Relaxed structures: P-4m2 Si3Ge(112) [diamond structure (110)] on I-42d CuGaSe2(110)

2 cells of Si3Ge(112) on 2 of CuGaSe2(110), with [11-1] along [1-10]; the film is strained by +2.0% and +0.9% in the plane and −0.6% along its normal. The learned potential PET-MAD placed the film on the substrate, for up to three pairs of terminations. DFT then relaxed up to 6 Å on each side of the interface, with the rest of the substrate held and the rest of the film rigid, and the same atoms of each slab alone.

The interface (Cu24Ga24Ge24H8Se48Si72), relaxed in r2SCAN+rVV10:
200
Lattice="4.6083 6.4309 0 -8.9742 6.4309 0 0 0 60.48" pbc="T T F"
Se -3.401 2.473 7.012
Se -5.584 8.904 7.012
Se -7.938 5.701 7.354
Se -1.146 5.7 7.354
Ga -5.898 6.819 7.932
Ga 0.893 6.819 7.932
Cu -1.494 3.41 7.957
Cu -3.676 9.841 7.957
Cu -6.474 9.459 9.153
Cu 0.317 9.459 9.153
Se 0.098 2.423 9.366
Se -4.485 5.522 9.362
Se 2.306 5.522 9.362
Ga -2.25 6.434 9.351
Ga 4.541 6.435 9.351
Se -2.085 8.853 9.366
Ga -1.067 3.226 11.322
Se -7.863 5.647 11.342
Se -1.071 5.647 11.342
Cu -5.586 6.423 11.307
Cu 1.205 6.423 11.307
Se -5.537 8.832 11.297
Se 1.254 8.832 11.297
Ga -3.25 9.657 11.322
Cu 0 0 13.3
Se 0.021 2.399 13.316
Ga -4.487 3.215 13.3
Ga 2.304 3.215 13.3
Se -4.448 5.639 13.285
Se 2.343 5.639 13.285
Cu -2.183 6.431 13.3
Se -2.161 8.83 13.316
Se -3.356 2.424 15.293
Cu -1.091 3.215 15.278
Se -1.07 5.615 15.263
Ga -5.579 6.431 15.278
Ga 1.213 6.431 15.278
Se -5.539 8.855 15.293
Cu -3.274 9.646 15.278
Se -3.253 12.045 15.263
Se 0.039 2.424 17.241
Se -2.144 8.855 17.241
Ga 0 0 17.256
Cu -4.487 3.215 17.256
Cu 2.304 3.215 17.256
Se -4.466 5.615 17.271
Se 2.326 5.615 17.271
Ga -2.183 6.431 17.256
Ga -1.091 3.215 19.234
Se -7.843 5.639 19.249
Se -1.052 5.639 19.249
Cu -5.579 6.431 19.234
Cu 1.213 6.431 19.234
Se -5.557 8.83 19.219
Se 1.234 8.83 19.219
Ga -3.274 9.646 19.234
Cu 0 0 21.212
Se 0.021 2.399 21.227
Ga -4.487 3.215 21.212
Ga 2.304 3.215 21.212
Se -4.448 5.639 21.197
Se 2.343 5.639 21.197
Cu -2.183 6.431 21.212
Se -2.161 8.83 21.227
Se -3.356 2.424 23.205
Cu -1.091 3.215 23.19
Se -1.07 5.615 23.174
Ga -5.579 6.431 23.19
Ga 1.213 6.431 23.19
Se -5.539 8.855 23.205
Cu -3.274 9.646 23.19
Se -3.253 12.045 23.174
Se 0.032 2.423 25.17
Cu 2.291 3.222 25.153
Se -4.477 5.614 25.187
Se 2.314 5.611 25.184
Ga -2.194 6.425 25.155
Ga 4.595 6.425 25.156
Se -2.151 8.854 25.169
Cu 0.105 9.657 25.151
Ga -1.143 3.228 27.14
Se -7.857 5.644 27.14
Se -1.057 5.645 27.136
Se -5.583 8.819 27.11
Se 1.205 8.818 27.107
Ga -3.32 9.661 27.14
Cu -5.593 6.424 27.158
Cu 1.212 6.422 27.162
Se 0.08 2.292 29.106
Se -4.448 5.579 29.089
Se 2.369 5.606 29.095
Se -2.094 8.747 29.112
Ga -4.295 3.146 29.25
Cu -2.163 6.315 29.158
Ga -6.513 9.594 29.234
Cu -4.276 12.703 29.231
Ge -0.951 5.5 30.953
Si -3.101 11.945 30.988
Si -5.455 6.2 31.146
Si 1.323 6.247 31.131
Ge -5.329 8.616 31.111
Si 1.477 8.628 31.123
Si -3.111 9.587 31.144
Si -0.922 3.106 31.158
Si 0.271 2.175 32.991
Si -4.2 5.42 32.998
Ge 2.589 5.418 32.991
Si -1.947 6.179 33.014
Ge -1.913 8.598 32.983
Si -6.467 9.432 33.05
Si 0.346 9.468 33.014
Si -4.108 12.656 32.984
Si -0.858 3.029 34.907
Si -0.829 5.414 34.938
Si -5.348 6.236 34.912
Si 1.42 6.204 34.944
Si -5.311 8.623 34.942
Ge 1.479 8.623 34.947
Si -3.063 9.427 34.938
Ge -3.014 11.845 34.945
Si -1.942 6.239 36.847
Si -6.429 9.454 36.847
Ge 0.271 2.2 36.871
Ge -4.216 5.416 36.871
Si 2.566 5.41 36.86
Si -1.921 8.626 36.86
Si 0.322 9.431 36.883
Si -4.165 12.646 36.883
Si -0.896 2.992 38.81
Ge -0.825 5.408 38.797
Si -5.383 6.208 38.81
Si 1.448 6.231 38.773
Ge -5.312 8.624 38.797
Si 1.469 8.618 38.787
Si -3.039 9.447 38.773
Si -3.018 11.834 38.787
Si 0.251 2.18 40.713
Si -4.236 5.395 40.713
Ge 2.565 5.401 40.723
Si -1.993 6.2 40.736
Ge -1.922 8.616 40.723
Si -6.48 9.416 40.736
Si 0.351 9.439 40.7
Si -4.136 12.655 40.7
Si -0.867 3.001 42.626
Si -0.846 5.388 42.639
Si -5.354 6.217 42.626
Si -5.333 8.603 42.639
Ge 1.468 8.609 42.65
Ge -3.019 11.824 42.65
Si 1.397 6.193 42.662
Si -3.09 9.408 42.662
Ge 0.25 2.17 44.576
Ge -4.237 5.386 44.576
Si 2.544 5.38 44.565
Si -1.964 6.209 44.552
Si -1.943 8.596 44.565
Si -6.451 9.424 44.552
Si 0.301 9.401 44.588
Si -4.187 12.616 44.588
Si -0.918 2.962 46.514
Ge -0.847 5.378 46.502
Si -5.405 6.178 46.514
Si 1.427 6.201 46.478
Ge -5.334 8.594 46.502
Si 1.447 8.588 46.491
Si -3.06 9.417 46.478
Si -3.04 11.804 46.491
Si 0.236 2.165 48.414
Si -4.251 5.38 48.414
Ge 2.553 5.379 48.425
Si -2.008 6.176 48.44
Ge -1.934 8.595 48.425
Si -6.495 9.391 48.44
Si 0.336 9.428 48.396
Si -4.151 12.643 48.396
Si -0.881 2.997 50.321
Si -0.847 5.374 50.327
Si -5.368 6.213 50.321
Si -5.334 8.589 50.327
Ge 1.458 8.601 50.349
Ge -3.029 11.816 50.349
Si 1.384 6.187 50.356
Si -3.103 9.402 50.356
Ge 0.27 2.165 52.233
Ge -4.217 5.381 52.233
Si 2.551 5.36 52.221
Si -1.969 6.212 52.215
Si -1.936 8.576 52.221
Si -6.456 9.427 52.215
Si 0.268 9.421 52.248
Si -4.219 12.636 52.248
H -0.434 2.7 53.492
H -1.279 5.728 53.452
H 1.86 5.821 53.466
H -4.921 5.915 53.492
H -5.766 8.944 53.452
H 0.958 8.923 53.476
H -2.627 9.037 53.466
H -3.529 12.139 53.476

The strained slab of P-4m2 Si3Ge(112) [diamond structure (110)] alone (Ge24H8Si72), relaxed in r2SCAN+rVV10:
104
Lattice="4.6083 6.4309 0 -8.9742 6.4309 0 0 0 35.84" pbc="T T F"
Ge -1.036 5.52 6.605
Ge -5.523 8.735 6.605
Si 1.441 8.667 6.865
Si -3.046 11.882 6.865
Si -1.138 3.251 7.444
Si 1.06 6.422 7.42
Si -5.625 6.466 7.444
Si -3.427 9.637 7.42
Ge 2.591 5.349 8.836
Si -1.916 6.152 8.821
Ge -1.896 8.564 8.836
Si -6.403 9.368 8.821
Si 0.337 9.464 8.782
Si -4.15 12.68 8.782
Si 0.328 2.18 8.866
Si -4.159 5.395 8.866
Si -0.871 3.024 10.756
Si -0.825 5.406 10.768
Si -5.358 6.239 10.756
Si 1.414 6.209 10.789
Si -5.312 8.621 10.768
Ge 1.453 8.633 10.754
Si -3.073 9.425 10.789
Ge -3.034 11.849 10.754
Ge 0.269 2.193 12.708
Ge -4.218 5.409 12.708
Si 2.564 5.403 12.698
Si -1.944 6.232 12.684
Si -1.924 8.619 12.698
Si -6.431 9.447 12.684
Si 0.32 9.424 12.721
Si -4.167 12.639 12.721
Si -0.898 2.985 14.647
Ge -0.828 5.401 14.634
Si -5.385 6.201 14.647
Si 1.446 6.224 14.611
Ge -5.315 8.617 14.634
Si 1.467 8.611 14.624
Si -3.041 9.44 14.611
Si -3.02 11.827 14.624
Si 0.248 2.173 16.55
Si -4.239 5.388 16.55
Si 0.349 9.432 16.537
Si -4.138 12.648 16.537
Ge 2.563 5.394 16.561
Si -1.995 6.193 16.573
Ge -1.924 8.609 16.561
Si -6.482 9.408 16.573
Si -0.869 2.994 18.463
Si -0.848 5.381 18.476
Si -5.356 6.209 18.463
Si 1.395 6.186 18.499
Si -5.335 8.596 18.476
Ge 1.466 8.602 18.487
Si -3.092 9.401 18.499
Ge -3.021 11.817 18.487
Ge 0.248 2.163 20.413
Ge -4.239 5.379 20.413
Si 2.542 5.373 20.402
Si -1.966 6.202 20.389
Si -1.945 8.589 20.402
Si -6.453 9.417 20.389
Si 0.298 9.393 20.425
Si -4.189 12.609 20.425
Ge -0.849 5.371 22.339
Si 1.425 6.194 22.315
Ge -5.336 8.586 22.339
Si 1.445 8.581 22.329
Si -3.062 9.41 22.315
Si -3.042 11.796 22.329
Si -0.92 2.955 22.352
Si -5.407 6.17 22.352
Si 0.334 9.421 24.233
Si -4.153 12.636 24.233
Si 0.234 2.158 24.251
Si -4.254 5.373 24.251
Ge 2.551 5.372 24.262
Si -2.01 6.168 24.277
Ge -1.936 8.588 24.262
Si -6.498 9.384 24.277
Si -0.883 2.99 26.158
Si -0.849 5.367 26.164
Si -5.37 6.206 26.158
Si 1.382 6.18 26.193
Si -5.336 8.582 26.164
Ge 1.456 8.594 26.186
Si -3.105 9.395 26.193
Ge -3.031 11.809 26.186
Ge 0.268 2.158 28.07
Ge -4.219 5.374 28.07
Si 2.549 5.353 28.058
Si -1.971 6.204 28.052
Si -1.938 8.568 28.058
Si -6.458 9.42 28.052
Si 0.266 9.414 28.085
Si -4.221 12.629 28.085
H -0.436 2.692 29.329
H -1.281 5.721 29.289
H 1.858 5.814 29.303
H -4.923 5.908 29.329
H -5.768 8.937 29.289
H 0.956 8.916 29.313
H -2.629 9.029 29.303
H -3.531 12.131 29.313
